Relaxed structures from a DFT study of the gas-phase ligand exchange Pt(MeCp)(CH3)3 + Al(CH3)2Cl → Pt(MeCp)(CH3)2Cl + Al(CH3)3

They can include metastable forms and fragments. Learned potentials proposed many of the starting structures.

The reactants' complex (1 Al, 11 C, 1 Cl, 22 H and 1 Pt atoms, singlet), relaxed in ωB97X-D3(BJ):
36
pbc="F F F"
Pt 0.052 -0.417 -0.764
C 1.068 -1.813 0.387
H 0.378 -2.511 0.874
H 1.722 -2.373 -0.297
H 1.711 -1.358 1.153
C -1.796 -0.819 0.084
H -2.513 -0.874 -0.748
H -2.126 -0.021 0.763
H -1.798 -1.774 0.622
C -0.426 -2.151 -1.798
H 0.46 -2.482 -2.359
H -0.743 -2.952 -1.122
H -1.243 -1.928 -2.498
C -1.834 2.286 -1.511
H -2.187 2.297 -0.47
H -1.796 3.327 -1.867
H -2.559 1.738 -2.131
C -0.474 1.663 -1.6
C 0.024 0.86 -2.658
H -0.541 0.559 -3.541
C 1.391 0.501 -2.368
H 2.045 -0.103 -2.995
C 1.732 1.093 -1.125
H 2.69 1.012 -0.613
C 0.585 1.798 -0.629
H 0.545 2.439 0.247
Al 0.145 0.388 2.012
C -0.477 -1.067 3.158
H -0.561 -0.628 4.169
H 0.223 -1.913 3.232
H -1.472 -1.462 2.906
C 1.979 1.051 2.258
H 2.778 0.369 1.922
H 2.165 2.039 1.806
H 2.115 1.179 3.347
Cl -1.261 2.046 2.152

An intermediate (1 Al, 11 C, 1 Cl, 22 H and 1 Pt atoms, singlet), relaxed in ωB97X-D3(BJ):
36
pbc="F F F"
Pt 0.151 -0.048 -0.643
C -0.053 -1.696 -1.8
H 0.155 -2.573 -1.168
H -1.066 -1.775 -2.215
H 0.674 -1.662 -2.623
C 2.358 0.126 -1.343
H 3.015 -0.764 -1.309
H 2.995 1.026 -1.231
H 1.994 0.193 -2.371
C -0.375 1.096 -2.238
H 0.152 2.055 -2.118
H -1.456 1.279 -2.282
H -0.058 0.624 -3.18
C -2.465 2.294 0.334
H -3.283 2.427 -0.396
H -1.548 2.68 -0.132
H -2.691 2.92 1.21
C -2.345 0.852 0.725
C -2.721 0.293 1.902
H -3.09 0.839 2.775
C -2.615 -1.17 1.807
H -2.872 -1.868 2.607
C -2.167 -1.497 0.574
H -1.998 -2.505 0.19
C -1.888 -0.243 -0.198
H -2.415 -0.222 -1.165
Al 2.181 0.214 0.74
C 3.94 0.338 1.544
H 4.484 1.233 1.199
H 4.56 -0.542 1.303
H 3.87 0.4 2.643
C 1.032 -1.33 1.301
H 1.691 -2.2 1.142
H 0.005 -1.671 1.124
H 1.021 -1.077 2.378
Cl 0.828 1.954 0.913
